Relaxed structures from a DFT study of these cases:
- an inhibitor layer of benzaldehyde (bound by benzaldehyde + H* → C7H7O*) on amorphous SiO2 with 4.1 OH per nm²
- a full inhibitor layer of benzaldehyde (bound by benzaldehyde + H* → C7H7O*) on amorphous SiO2 with 4.1 OH per nm²

They can include metastable forms and reference structures, such as a clean host or a free molecule. Learned potentials proposed many of the starting structures, and made any amorphous part.

A slab (C28H36O64Si29), relaxed in r2SCAN+rVV10 with the first 34 atoms held:
157
Lattice="12.0481 0 0 -0.1842 12.0409 0 0 0 30" pbc="T T F"
H 6.495 8.504 6
H 1.397 2.37 6.221
H 5.891 4.253 6.189
H 11.44 11.547 6.236
O 0.269 11.591 6.618
O 0.771 2.226 6.933
O 8.161 3.645 7.092
H 10.633 4.226 7.212
Si 6.606 3.958 7.436
Si 6.571 8.685 7.449
Si 0.771 0.764 7.654
O 7.192 10.182 7.744
H 2.94 4.14 7.884
Si 9.444 3.98 8.027
O 5.941 2.668 8.148
O 7.549 7.546 8.092
O 5.076 8.57 8.086
O 2.237 0.405 8.21
O 6.488 5.182 8.481
O 9.145 0.083 8.704
O 11.695 0.874 8.784
O 9.067 5.368 8.81
O 3.884 10.753 8.875
O 9.703 2.679 8.951
Si 7.654 6.183 8.968
Si 7.948 10.878 9.001
Si 3.326 0.06 9.346
Si 10.2 1.178 9.301
Si 4.285 9.267 9.312
O 8.806 9.659 9.647
O 2.968 8.441 9.835
O 6.863 11.426 10.101
O 5.329 9.28 10.562
O 2.308 11.819 10.685
Si 2.994 4.277 9.334
O 2.971 5.872 9.498
O 4.474 1.161 9.661
Si 5.358 2.518 9.663
O 4.376 3.747 9.986
O 1.794 3.526 10.124
O 7.317 6.386 10.543
Si 2.833 7.029 10.583
O 6.535 2.632 10.786
O 10.357 1.103 10.899
Si 9.203 9.476 11.206
O 1.382 6.85 11.291
O 10.687 9.998 11.483
O 11.758 3.273 11.595
O 4.119 7.046 11.591
O 9.026 7.945 11.642
O 9.058 3.197 11.73
Si 1.329 3.298 11.671
Si 7.116 11.491 11.717
Si 10.462 2.37 11.914
Si 7.698 7.07 11.947
Si 4.978 8.398 11.921
O 7.961 0.875 12.03
Si 7.629 2.454 11.966
Si 1.987 0.28 12.129
O 8.161 10.334 12.099
O 1.985 1.906 12.215
O 0.302 11.807 12.342
O 1.821 4.605 12.532
O 6.427 7.955 12.496
Si 1.202 6.099 12.723
Si 11.417 10.586 12.798
O 5.895 11.346 12.787
O 4.048 9.257 12.924
O 8.086 6.089 13.177
O 2.702 11.572 13.248
O 10.643 1.813 13.402
O 11.763 5.978 13.374
O 0.218 9.333 13.369
O 7.147 2.825 13.472
O 1.928 7.156 13.739
O 10.337 11.227 13.831
Si 3.323 10.264 13.973
H 7.873 8.893 14.327
Si 1.104 8.431 14.383
Si 5.86 11.429 14.426
Si 10.243 0.661 14.46
Si 8.45 6.699 14.646
O 8.619 8.321 14.575
O 0.692 3.235 14.716
O 8.696 0.981 14.807
Si 7.388 1.939 14.82
O 2.271 9.435 14.893
O 6.142 0.903 14.964
Si 11.461 6.225 14.973
O 7.047 10.487 15.027
O 4.461 10.837 14.958
H 0.131 2.555 15.129
O 9.869 6.175 15.198
H 1.948 4.683 15.279
O 0.04 7.7 15.384
O 7.251 6.255 15.649
O 11.204 0.987 15.728
C 1.079 4.155 15.69
H 9.17 9.637 15.669
H 6.093 4.914 15.932
O 0.035 5.092 15.944
H 5.433 8.914 16.03
H 3.242 2.648 16.087
O 7.502 2.876 16.126
O 5.562 4.147 16.217
O 9.029 10.462 16.178
C 7.644 10.575 16.324
H 7.07 6.833 16.405
O 11.849 10.93 16.371
H 11.014 10.452 16.473
H 7.47 11.573 16.741
C 11.784 0.203 16.772
C 6.407 3.303 16.931
H 0.716 0.654 16.951
C 2.609 2.666 16.968
C 1.453 3.449 16.971
C 5.958 8.763 16.963
H 5.795 2.433 17.194
H 8.851 4.507 17.328
C 7.093 9.514 17.255
H 9.599 1.803 17.378
H 4.623 7.215 17.625
C 5.498 7.808 17.869
C 10.947 0.262 18.032
H 3.82 1.278 18.067
C 2.935 1.905 18.083
C 0.64 3.475 18.099
H 11.789 4.079 18.091
C 9.877 1.137 18.186
C 6.98 3.909 18.194
C 8.251 4.479 18.23
C 7.754 9.315 18.468
H 8.636 9.903 18.696
H -0.085 10.793 18.969
C 6.164 7.607 19.07
C 11.123 11.467 19.089
C 2.116 1.927 19.209
C 0.972 2.714 19.215
H 5.226 3.416 19.328
C 9.161 1.161 19.38
C 6.217 3.859 19.359
C 8.754 4.982 19.423
H 9.747 5.419 19.445
C 7.291 8.367 19.369
H 8.33 1.848 19.49
H 5.815 6.855 19.765
H 2.364 1.323 20.074
H 0.319 2.72 20.08
H 7.817 8.209 20.303
C 10.414 11.499 20.282
C 9.519 0.323 20.429
C 6.725 4.355 20.553
C 7.998 4.914 20.588
H 10.703 10.845 21.098
H 8.96 0.345 21.357
H 6.129 4.302 21.457
H 8.4 5.294 21.521
